Relaxed point defects in Li3NbO4 (I-43m)

Each is one defect in a periodic cell, named by the atoms that it adds and removes. Nearby atoms may have rearranged, and its site needn't be the most stable one. Unless it was free, the lattice is the bulk crystal's, which may come from another functional.

One interstitial Li atom (Li25Nb8O32, net moment 1 μB), relaxed in r2SCAN with the lattice free:
65
Lattice="-8.5648 0 -0.0001 0 -8.3692 0.0054 0 -0.0054 8.3606" pbc="T T T"
O -7.607 -7.406 0.939
Li -3.31 -5.193 0.897
Li -5.294 -3.203 0.857
O -0.954 -0.941 0.927
O -3.112 -7.333 1.013
O -1.043 -5.329 1.007
Li -7.472 -5.059 1.006
Li -1.015 -3.302 0.976
O -7.522 -3.027 1.017
O -5.473 -1.037 1.004
Li -3.39 -1.019 0.978
Li -5.198 -7.279 1.071
Nb -1.25 -7.183 1.124
O -3.186 -3.154 1.111
Nb -7.341 -1.172 1.137
O -5.337 -5.208 1.151
Li -7.664 -7.113 2.931
O -1.044 -7.315 2.992
Nb -3.01 -3.035 2.974
Li -5.093 -1.147 2.972
O -7.511 -1.001 3.009
Nb -5.502 -5.265 3.076
O -7.4 -5.19 3.119
Li -0.907 -5.194 3.129
O -5.153 -3.151 3.135
O -1.144 -3.157 3.13
O -3.17 -1.153 3.116
Li -3.298 -7.45 3.166
O -5.371 -7.215 3.179
O -3.295 -5.127 3.222
Li -7.733 -3.161 3.152
Li -1.017 -0.985 3.278
Li -6.442 -8.367 4.167
Li -1.017 -7.38 5.051
O -3.295 -3.238 5.107
O -3.17 -7.211 5.214
Li -7.733 -5.204 5.177
O -5.153 -5.214 5.194
O -1.144 -5.208 5.199
O -7.4 -3.175 5.21
Li -0.906 -3.171 5.199
O -5.371 -1.15 5.151
Li -3.298 -0.914 5.163
O -7.511 -7.364 5.32
Nb -5.502 -3.1 5.253
O -1.044 -1.049 5.337
Li -5.093 -7.217 5.357
Nb -3.01 -5.33 5.355
Li -7.664 -1.251 5.398
Nb -7.341 -7.193 7.192
O -3.186 -5.211 7.218
O -5.337 -3.157 7.178
Nb -1.25 -1.182 7.205
O -5.473 -7.328 7.325
O -7.522 -5.338 7.313
Li -7.472 -3.305 7.324
O -1.043 -3.036 7.322
Li -5.198 -1.086 7.258
O -3.112 -1.031 7.317
O -0.954 -7.423 7.402
Li -3.39 -7.345 7.351
Li -1.015 -5.063 7.353
Li -3.309 -3.172 7.432
O -7.607 -0.959 7.39
Li -5.293 -5.161 7.472

One O vacancy (Li48Nb16O63, charge -2), loosely relaxed in r2SCAN:
127
Lattice="-8.3969 -8.3969 0 -8.3969 0 -8.3969 0 -8.3969 -8.3969" pbc="T T T"
O -9.393 -9.385 -15.806
O -13.625 -13.63 -15.666
O -11.57 -11.566 -15.664
Nb -13.776 -13.777 -13.787
Nb -11.395 -11.396 -13.786
O -7.333 -9.349 -13.743
O -9.361 -7.341 -13.744
O -13.626 -15.661 -13.645
O -15.662 -13.629 -13.645
O -11.627 -13.553 -13.562
O -13.554 -11.628 -13.563
O -9.515 -11.553 -13.639
O -11.558 -9.516 -13.638
Li -9.359 -9.381 -13.559
Li -7.389 -7.397 -13.392
Li -7.374 -9.41 -11.744
Li -9.411 -7.379 -11.73
O -11.576 -15.664 -11.569
O -13.558 -13.558 -11.641
O -9.522 -13.622 -11.556
O -15.666 -11.573 -11.569
O -11.625 -11.629 -11.646
Li -9.255 -11.592 -11.601
O -7.273 -11.55 -11.574
O -13.616 -9.525 -11.556
O -5.243 -9.533 -11.573
Li -11.587 -9.263 -11.597
Li -5.203 -7.519 -11.584
O -11.545 -7.274 -11.577
O -9.532 -5.243 -11.574
Li -7.518 -5.201 -11.579
O -9.424 -9.427 -11.481
O -7.359 -7.355 -11.466
Nb -11.398 -13.783 -11.411
Nb -13.785 -11.401 -11.412
Nb -9.569 -9.579 -9.597
Nb -7.209 -7.205 -9.583
O -11.562 -13.618 -9.535
O -13.612 -11.56 -9.537
O -5.244 -11.564 -9.536
O -15.904 -9.464 -9.459
O -5.326 -7.36 -9.452
O -7.363 -5.322 -9.452
O -11.56 -5.243 -9.535
O -9.488 -3.106 -9.45
O -9.444 -15.878 -9.435
O -7.336 -13.718 -9.367
Li -9.353 -13.502 -9.402
Li -7.372 -11.748 -9.415
O -9.427 -11.462 -9.439
O -3.118 -9.474 -9.45
Li -13.474 -9.366 -9.397
O -11.452 -9.43 -9.44
O -7.43 -9.354 -9.363
Li -5.088 -9.422 -9.421
Li -11.728 -7.373 -9.418
O -9.353 -7.432 -9.363
Li -3.282 -7.412 -9.411
O -13.701 -7.336 -9.384
Li -9.42 -5.074 -9.417
Li -7.418 -3.256 -9.4
Li -11.581 -11.583 -9.284
Li -5.209 -5.2 -9.291
Li -5.204 -11.578 -7.523
Li -3.185 -5.254 -7.505
Li -11.571 -5.201 -7.522
Li -5.277 -3.158 -7.5
Li -7.409 -13.379 -7.417
Li -9.422 -11.698 -7.384
O -7.36 -11.447 -7.352
Li -11.693 -9.424 -7.381
O -9.354 -9.356 -7.438
O -5.326 -9.432 -7.362
Li -3.288 -9.376 -7.401
Li -13.363 -7.417 -7.417
O -11.438 -7.357 -7.352
O -7.427 -7.431 -7.445
Li -5.059 -7.378 -7.406
O -3.095 -7.365 -7.437
O -9.427 -5.32 -7.362
Li -7.376 -5.028 -7.413
Li -9.353 -3.261 -7.4
O -7.351 -3.073 -7.44
O -9.429 -13.694 -7.345
O -11.553 -11.563 -7.277
O -13.675 -9.434 -7.338
O -5.242 -5.241 -7.278
Nb -7.2 -1.094 -7.282
Nb -7.208 -9.566 -7.2
Nb -9.558 -7.202 -7.199
Nb -1.151 -7.201 -7.25
Nb -5.405 -5.398 -5.392
Nb -3.02 -3.02 -5.393
O -7.364 -9.434 -5.318
Li -3.176 -7.488 -5.27
O -9.429 -7.362 -5.317
Li -7.478 -3.136 -5.308
Li -5.251 -0.898 -5.258
O -9.532 -11.563 -5.243
Li -7.52 -11.564 -5.199
O -11.557 -9.533 -5.242
Li -5.214 -9.264 -5.188
Li -11.561 -7.52 -5.199
O -5.24 -7.274 -5.241
Li -9.255 -5.206 -5.189
O -7.276 -5.235 -5.24
O -3.244 -5.171 -5.173
Li -0.89 -5.239 -5.248
O -5.166 -3.246 -5.171
Li -9.412 -9.41 -5.05
Li -7.395 -7.402 -4.96
O -3.246 -3.249 -3.252
Li -7.419 -9.349 -3.2
Li -9.337 -7.412 -3.199
O -5.165 -5.167 -3.247
Li -0.912 -3.161 -3.167
Li -3.169 -0.908 -3.175
O -9.492 -9.478 -3.085
Li -5.356 -7.477 -3.076
Li -7.472 -5.368 -3.062
O -7.377 -7.396 -3.019
Nb -3.022 -5.397 -3.022
Nb -5.4 -3.023 -3.023
Nb -1.212 -1.199 -1.175
Nb -7.273 -7.308 -0.952
Li -5.286 -5.284 -0.914
Li -3.186 -3.186 -0.905

One O vacancy (Li48Nb16O63, charge -1, atomic moments summing to 0.9 μB), loosely relaxed in r2SCAN:
127
Lattice="-8.3969 -8.3969 0 -8.3969 0 -8.3969 0 -8.3969 -8.3969" pbc="T T T"
O -9.388 -9.381 -15.826
O -13.629 -13.633 -15.666
O -11.568 -11.565 -15.664
Nb -13.778 -13.778 -13.784
Nb -11.4 -11.401 -13.784
O -7.347 -9.36 -13.753
O -9.37 -7.353 -13.751
O -13.631 -15.664 -13.644
O -15.664 -13.635 -13.644
O -11.63 -13.556 -13.56
O -13.557 -11.631 -13.561
O -9.517 -11.554 -13.638
O -11.558 -9.519 -13.636
Li -9.381 -9.395 -13.537
Li -7.385 -7.389 -13.391
Li -7.378 -9.413 -11.73
Li -9.414 -7.382 -11.72
O -11.571 -15.665 -11.566
O -13.559 -13.559 -11.637
O -9.522 -13.626 -11.554
O -15.666 -11.568 -11.566
O -11.63 -11.632 -11.641
Li -9.263 -11.592 -11.596
O -7.272 -11.554 -11.572
O -13.621 -9.525 -11.554
O -5.243 -9.531 -11.574
Li -11.587 -9.27 -11.593
Li -5.202 -7.513 -11.581
O -11.551 -7.273 -11.574
O -9.53 -5.242 -11.575
Li -7.513 -5.199 -11.578
O -9.425 -9.428 -11.477
O -7.36 -7.357 -11.464
Nb -11.401 -13.784 -11.409
Nb -13.785 -11.403 -11.409
Nb -9.571 -9.58 -9.594
Nb -7.209 -7.205 -9.582
O -11.561 -13.623 -9.53
O -13.619 -11.558 -9.531
O -5.243 -11.566 -9.536
O -11.561 -5.242 -9.536
O -9.433 -15.868 -9.409
O -7.342 -13.725 -9.373
Li -9.371 -13.493 -9.411
Li -7.374 -11.727 -9.415
O -9.426 -11.463 -9.437
O -3.106 -9.464 -9.447
O -15.885 -9.443 -9.426
Li -13.468 -9.38 -9.407
O -11.454 -9.43 -9.437
O -7.43 -9.355 -9.361
Li -5.094 -9.418 -9.418
Li -11.709 -7.376 -9.417
O -9.354 -7.432 -9.362
O -5.327 -7.361 -9.446
Li -3.288 -7.404 -9.41
O -13.707 -7.344 -9.384
O -7.363 -5.323 -9.446
Li -9.417 -5.082 -9.416
Li -7.407 -3.265 -9.404
O -9.474 -3.096 -9.448
Li -11.581 -11.583 -9.287
Li -5.209 -5.202 -9.293
Li -5.204 -11.576 -7.517
Li -11.571 -5.202 -7.517
Li -3.189 -5.242 -7.507
Li -5.26 -3.167 -7.502
O -9.403 -13.717 -7.358
Li -7.392 -13.375 -7.403
Li -9.418 -11.695 -7.387
O -7.36 -11.448 -7.356
O -13.703 -9.407 -7.353
Li -11.689 -9.418 -7.384
O -9.355 -9.357 -7.437
O -5.326 -9.432 -7.363
Li -3.295 -9.391 -7.396
Li -13.36 -7.396 -7.402
O -11.439 -7.357 -7.356
O -7.427 -7.431 -7.442
Li -5.07 -7.383 -7.402
O -3.082 -7.374 -7.413
O -9.427 -5.321 -7.363
Li -7.381 -5.044 -7.407
Li -9.376 -3.274 -7.394
O -7.365 -3.06 -7.418
O -11.556 -11.562 -7.277
O -5.242 -5.239 -7.277
Nb -7.209 -1.123 -7.263
Nb -7.208 -9.568 -7.2
Nb -9.559 -7.203 -7.2
Nb -1.163 -7.211 -7.245
Nb -5.4 -5.397 -5.393
Nb -3.018 -3.019 -5.393
O -7.364 -9.433 -5.318
Li -3.189 -7.495 -5.251
O -9.428 -7.362 -5.318
Li -7.485 -3.162 -5.276
O -9.53 -11.566 -5.244
Li -7.514 -11.567 -5.2
O -11.561 -9.532 -5.244
Li -5.213 -9.273 -5.193
Li -11.564 -7.514 -5.2
O -5.241 -7.275 -5.237
Li -9.265 -5.207 -5.193
O -7.275 -5.236 -5.237
O -3.243 -5.171 -5.176
Li -0.886 -5.233 -5.24
O -5.169 -3.243 -5.175
Li -5.239 -0.892 -5.248
Li -9.412 -9.41 -5.065
Li -7.394 -7.4 -4.991
O -3.243 -3.245 -3.251
Li -7.403 -9.37 -3.221
Li -9.362 -7.397 -3.222
O -5.167 -5.168 -3.246
Li -0.908 -3.177 -3.18
Li -3.182 -0.904 -3.186
O -9.478 -9.468 -3.082
Li -5.315 -7.481 -3.115
Li -7.476 -5.323 -3.107
O -7.381 -7.394 -3.024
Nb -3.019 -5.394 -3.022
Nb -5.394 -3.02 -3.022
Nb -1.214 -1.203 -1.19
Nb -7.248 -7.271 -1.026
Li -5.259 -5.261 -0.906
Li -3.191 -3.191 -0.9

One O vacancy (Li48Nb16O63, charge +2), loosely relaxed in HSE06:
127
Lattice="-8.3969 -8.3969 0 -8.3969 0 -8.3969 0 -8.3969 -8.3969" pbc="T T T"
O -15.832 -15.833 -15.822
O -9.357 -9.358 -15.841
O -13.648 -13.648 -15.61
O -11.566 -11.566 -15.644
Nb -11.407 -11.408 -13.769
O -7.359 -9.408 -13.753
O -9.408 -7.36 -13.753
Li -7.358 -7.36 -13.838
Nb -13.779 -13.78 -13.732
O -13.669 -15.662 -13.555
O -15.661 -13.67 -13.554
O -9.537 -11.558 -13.626
O -11.558 -9.537 -13.626
O -11.646 -13.554 -13.537
O -13.554 -11.647 -13.537
Li -9.399 -9.4 -13.522
Li -7.384 -9.64 -11.798
Li -9.64 -7.386 -11.797
O -11.521 -15.651 -11.556
O -9.525 -13.62 -11.56
O -13.542 -13.543 -11.611
O -11.621 -11.622 -11.633
Li -9.27 -11.616 -11.594
O -7.243 -11.571 -11.567
O -15.65 -11.522 -11.556
O -13.619 -9.525 -11.56
O -5.276 -9.541 -11.57
Li -11.616 -9.271 -11.593
Li -5.01 -7.569 -11.552
O -11.571 -7.244 -11.567
O -9.541 -5.277 -11.57
Li -7.569 -5.011 -11.551
O -9.314 -9.315 -11.461
Nb -11.391 -13.765 -11.417
Nb -13.765 -11.393 -11.417
Nb -9.545 -9.547 -9.603
O -5.378 -7.369 -9.567
O -7.369 -5.38 -9.569
O -11.548 -13.621 -9.546
O -5.239 -11.571 -9.54
O -13.62 -11.549 -9.546
O -11.57 -5.24 -9.54
O -7.365 -13.752 -9.431
Li -9.404 -13.493 -9.422
Li -7.365 -11.789 -9.443
O -9.383 -11.406 -9.446
Li -13.493 -9.404 -9.423
O -11.404 -9.383 -9.446
Li -5.105 -9.418 -9.431
O -3.063 -9.435 -9.435
O -13.752 -7.366 -9.432
Li -11.788 -7.366 -9.442
Li -3.273 -7.386 -9.436
Li -5.183 -5.185 -9.381
Li -9.419 -5.106 -9.431
Li -7.386 -3.278 -9.436
O -9.435 -3.064 -9.435
O -9.355 -15.843 -9.349
Li -11.57 -11.571 -9.302
O -15.842 -9.355 -9.349
O -7.397 -9.251 -9.349
O -9.25 -7.396 -9.349
Nb -7.191 -7.194 -9.163
Li -5.179 -11.623 -7.513
O -9.274 -9.274 -7.472
Li -11.622 -5.179 -7.514
Li -3.193 -5.208 -7.54
Li -5.207 -3.194 -7.54
O -9.434 -13.748 -7.376
Li -7.371 -13.534 -7.389
Li -9.433 -11.777 -7.392
O -7.355 -11.51 -7.351
O -13.748 -9.434 -7.377
Li -11.777 -9.434 -7.393
O -5.362 -9.422 -7.37
Li -3.305 -9.439 -7.393
Li -13.534 -7.371 -7.389
O -11.51 -7.356 -7.351
O -3.065 -7.371 -7.371
O -9.421 -5.362 -7.37
Li -9.438 -3.305 -7.392
O -7.37 -3.066 -7.371
O -11.545 -11.545 -7.278
Li -4.98 -7.417 -7.265
O -7.334 -7.334 -7.307
O -5.248 -5.249 -7.276
Li -7.418 -4.981 -7.262
Nb -7.212 -9.677 -7.182
Nb -9.678 -7.212 -7.18
Nb -1.197 -7.22 -7.236
Nb -7.219 -1.199 -7.236
Nb -5.371 -5.371 -5.395
Nb -3.018 -3.017 -5.405
O -7.367 -9.447 -5.339
O -9.446 -7.368 -5.338
O -9.542 -11.564 -5.239
Li -7.537 -11.617 -5.162
O -11.563 -9.542 -5.239
Li -5.203 -9.268 -5.196
Li -11.616 -7.537 -5.162
Li -3.198 -7.508 -5.22
O -5.218 -7.246 -5.231
Li -9.268 -5.204 -5.196
O -7.245 -5.218 -5.231
Li -0.9 -5.234 -5.214
O -3.243 -5.145 -5.162
Li -7.506 -3.198 -5.22
O -5.145 -3.244 -5.163
Li -5.234 -0.9 -5.215
Li -7.372 -7.373 -5.054
Li -9.419 -9.42 -5.04
Li -7.388 -9.421 -3.293
Li -9.421 -7.389 -3.292
Li -5.22 -7.493 -3.192
Li -7.493 -5.22 -3.192
O -5.152 -5.153 -3.246
O -3.235 -3.235 -3.24
Li -0.933 -3.146 -3.184
Li -3.145 -0.933 -3.184
O -7.366 -7.367 -3.06
O -9.435 -9.436 -3.047
Nb -3.029 -5.363 -3.014
Nb -5.363 -3.029 -3.013
Nb -7.224 -7.224 -1.194
Nb -1.192 -1.193 -1.174
Li -5.23 -5.231 -0.882
Li -3.184 -3.184 -0.881

One O vacancy (Li48Nb16O63, charge +1, atomic moments summing to 0.7 μB), relaxed in HSE06:
127
Lattice="-8.3969 -8.3969 0 -8.3969 0 -8.3969 0 -8.3969 -8.3969" pbc="T T T"
O -15.833 -15.834 -15.818
O -9.353 -9.354 -15.837
O -13.642 -13.642 -15.615
O -11.565 -11.565 -15.644
Nb -11.405 -11.406 -13.772
Li -7.362 -7.362 -13.794
Nb -13.778 -13.779 -13.74
O -7.357 -9.409 -13.742
O -9.409 -7.358 -13.742
O -13.661 -15.659 -13.568
O -15.658 -13.661 -13.568
O -9.536 -11.558 -13.627
O -11.558 -9.536 -13.627
O -11.645 -13.55 -13.54
O -13.55 -11.645 -13.541
Li -9.396 -9.397 -13.49
Li -7.381 -9.566 -11.718
Li -9.566 -7.381 -11.719
O -11.522 -15.65 -11.564
O -9.525 -13.619 -11.563
O -13.54 -13.541 -11.618
O -11.626 -11.627 -11.639
Li -9.276 -11.592 -11.578
O -7.247 -11.566 -11.566
O -15.649 -11.522 -11.564
O -13.618 -9.526 -11.563
O -5.256 -9.547 -11.568
Li -11.591 -9.277 -11.578
Li -5.032 -7.571 -11.568
O -11.566 -7.247 -11.566
O -9.547 -5.257 -11.568
Li -7.571 -5.033 -11.568
O -9.355 -9.355 -11.457
Nb -11.392 -13.768 -11.418
Nb -13.767 -11.392 -11.418
Nb -9.548 -9.549 -9.586
O -5.325 -7.37 -9.559
O -7.37 -5.325 -9.56
O -11.547 -13.62 -9.547
O -5.234 -11.572 -9.539
O -13.62 -11.548 -9.547
O -11.571 -5.234 -9.539
O -7.363 -13.745 -9.427
Li -9.404 -13.473 -9.414
Li -7.379 -11.734 -9.419
O -9.408 -11.424 -9.444
Li -13.473 -9.404 -9.414
O -11.423 -9.408 -9.444
Li -5.107 -9.423 -9.421
O -3.059 -9.435 -9.431
O -13.745 -7.364 -9.427
Li -11.734 -7.38 -9.419
Li -3.28 -7.387 -9.433
Li -5.173 -5.174 -9.357
Li -9.423 -5.108 -9.421
Li -7.387 -3.282 -9.434
O -9.434 -3.06 -9.431
O -9.352 -15.843 -9.342
Li -11.557 -11.557 -9.302
O -15.842 -9.352 -9.342
O -7.42 -9.336 -9.327
O -9.335 -7.421 -9.327
Nb -7.163 -7.163 -9.336
Li -5.199 -11.602 -7.503
Li -11.601 -5.199 -7.504
Li -3.189 -5.208 -7.536
Li -5.207 -3.19 -7.536
O -9.435 -13.744 -7.369
Li -7.378 -13.501 -7.384
Li -9.425 -11.731 -7.394
O -13.743 -9.435 -7.369
Li -11.731 -9.425 -7.394
O -5.354 -9.425 -7.366
Li -3.317 -9.429 -7.389
O -9.34 -9.341 -7.443
Li -13.501 -7.378 -7.384
O -7.439 -7.441 -7.385
O -3.064 -7.368 -7.366
O -9.424 -5.355 -7.366
Li -9.429 -3.317 -7.389
O -7.367 -3.065 -7.366
O -11.558 -11.559 -7.269
O -7.362 -11.489 -7.346
O -11.489 -7.362 -7.346
Li -5.023 -7.41 -7.309
O -5.247 -5.248 -7.275
Li -7.41 -5.023 -7.308
Nb -7.221 -9.631 -7.206
Nb -9.631 -7.222 -7.206
Nb -1.195 -7.216 -7.224
Nb -7.215 -1.196 -7.224
Nb -5.378 -5.378 -5.398
Nb -3.02 -3.021 -5.398
O -7.369 -9.442 -5.34
O -9.442 -7.37 -5.34
O -9.547 -11.57 -5.232
Li -7.53 -11.588 -5.194
O -11.569 -9.547 -5.232
Li -5.217 -9.276 -5.213
Li -11.587 -7.531 -5.194
Li -3.192 -7.513 -5.21
O -5.226 -7.251 -5.238
Li -9.275 -5.217 -5.213
O -7.25 -5.226 -5.238
O -3.249 -5.151 -5.159
Li -0.899 -5.227 -5.212
Li -7.511 -3.193 -5.209
O -5.151 -3.25 -5.159
Li -5.226 -0.899 -5.212
Li -9.414 -9.415 -5.078
Li -7.388 -7.388 -5.083
Li -7.39 -9.416 -3.317
Li -9.415 -7.391 -3.317
Li -5.218 -7.501 -3.19
Li -7.501 -5.218 -3.191
O -5.156 -5.157 -3.248
O -3.24 -3.241 -3.241
Li -0.927 -3.151 -3.187
Li -3.151 -0.927 -3.187
O -7.364 -7.364 -3.056
O -9.434 -9.434 -3.049
Nb -3.03 -5.37 -3.013
Nb -5.369 -3.03 -3.013
Nb -7.218 -7.218 -1.187
Nb -1.189 -1.189 -1.175
Li -5.223 -5.224 -0.873
Li -3.185 -3.185 -0.877

One O vacancy (Li48Nb16O63), loosely relaxed in HSE06:
127
Lattice="-8.3969 -8.3969 0 -8.3969 0 -8.3969 0 -8.3969 -8.3969" pbc="T T T"
O -15.838 -15.839 -15.822
O -9.351 -9.352 -15.841
O -11.562 -11.563 -15.65
O -13.635 -13.635 -15.633
Nb -13.775 -13.776 -13.759
Nb -11.405 -11.405 -13.777
O -7.358 -9.418 -13.739
O -9.417 -7.359 -13.739
Li -7.367 -7.368 -13.687
O -13.645 -15.654 -13.596
O -15.653 -13.647 -13.595
O -9.535 -11.56 -13.632
O -11.56 -9.536 -13.632
O -11.641 -13.545 -13.548
O -13.545 -11.642 -13.548
Li -9.393 -9.393 -13.461
O -11.535 -15.648 -11.569
O -9.529 -13.621 -11.567
O -13.533 -13.535 -11.636
O -11.628 -11.63 -11.647
Li -9.279 -11.574 -11.573
O -7.254 -11.566 -11.564
O -15.647 -11.535 -11.569
O -5.232 -9.554 -11.574
O -13.62 -9.53 -11.567
Li -7.363 -9.426 -11.627
Li -11.574 -9.28 -11.571
Li -5.099 -7.56 -11.588
Li -9.427 -7.364 -11.63
O -11.565 -7.255 -11.564
O -9.554 -5.232 -11.575
Li -7.561 -5.098 -11.589
O -9.399 -9.399 -11.459
Nb -11.398 -13.77 -11.42
Nb -13.769 -11.4 -11.42
Nb -9.55 -9.551 -9.587
O -7.366 -5.301 -9.551
O -11.549 -13.62 -9.548
O -13.619 -11.551 -9.548
O -5.234 -11.569 -9.54
O -5.302 -7.365 -9.547
O -11.569 -5.234 -9.539
O -7.365 -13.743 -9.428
Li -9.407 -13.459 -9.411
Li -7.391 -11.699 -9.405
O -9.426 -11.438 -9.438
Li -13.459 -9.409 -9.411
O -11.436 -9.426 -9.438
Li -5.107 -9.415 -9.422
O -3.057 -9.434 -9.431
O -13.742 -7.366 -9.428
Li -11.701 -7.392 -9.405
Li -3.286 -7.386 -9.435
Nb -7.145 -7.144 -9.432
Li -9.416 -5.106 -9.422
Li -7.385 -3.288 -9.435
O -9.434 -3.058 -9.432
O -9.35 -15.844 -9.345
Li -11.551 -11.552 -9.296
O -15.843 -9.35 -9.345
O -7.439 -9.378 -9.322
O -9.373 -7.439 -9.321
Li -5.175 -5.177 -9.327
Li -5.215 -11.583 -7.506
Li -11.583 -5.215 -7.506
Li -3.184 -5.209 -7.524
Li -5.208 -3.185 -7.524
O -9.436 -13.743 -7.366
Li -7.386 -13.48 -7.383
Li -9.421 -11.697 -7.393
O -13.743 -9.436 -7.366
Li -11.696 -9.423 -7.394
O -9.379 -9.379 -7.425
O -5.352 -9.425 -7.367
Li -3.324 -9.42 -7.388
O -7.497 -7.499 -7.386
Li -13.48 -7.388 -7.382
Li -5.045 -7.394 -7.357
O -3.062 -7.365 -7.368
O -9.424 -5.353 -7.367
Li -7.394 -5.045 -7.353
Li -9.419 -3.324 -7.388
O -7.365 -3.063 -7.368
O -11.568 -11.569 -7.259
O -7.369 -11.48 -7.344
O -11.479 -7.37 -7.344
O -5.246 -5.246 -7.269
Nb -7.23 -9.605 -7.212
Nb -9.606 -7.23 -7.212
Nb -1.191 -7.217 -7.218
Nb -7.217 -1.192 -7.218
Nb -5.385 -5.385 -5.392
Nb -3.024 -3.024 -5.388
O -7.368 -9.451 -5.333
O -9.449 -7.37 -5.333
O -9.551 -11.573 -5.229
Li -7.523 -11.573 -5.216
O -11.573 -9.551 -5.229
Li -5.223 -9.283 -5.223
Li -11.575 -7.524 -5.215
Li -3.182 -7.515 -5.2
O -5.232 -7.258 -5.24
Li -9.281 -5.223 -5.223
O -7.257 -5.232 -5.24
O -3.255 -5.158 -5.159
Li -0.896 -5.222 -5.212
O -5.157 -3.256 -5.159
Li -7.513 -3.182 -5.199
Li -5.222 -0.896 -5.212
Li -9.415 -9.417 -5.096
Li -7.397 -7.399 -5.089
Li -7.388 -9.417 -3.326
Li -9.416 -7.389 -3.325
O -5.16 -5.16 -3.251
Li -5.212 -7.51 -3.188
Li -7.51 -5.212 -3.189
O -3.25 -3.251 -3.245
Li -0.911 -3.167 -3.189
Li -3.167 -0.911 -3.188
O -9.434 -9.435 -3.052
O -7.364 -7.365 -3.054
Nb -3.028 -5.382 -3.014
Nb -5.381 -3.028 -3.015
Nb -7.217 -7.217 -1.184
Nb -1.186 -1.187 -1.178
Li -5.218 -5.218 -0.873
Li -3.189 -3.189 -0.882
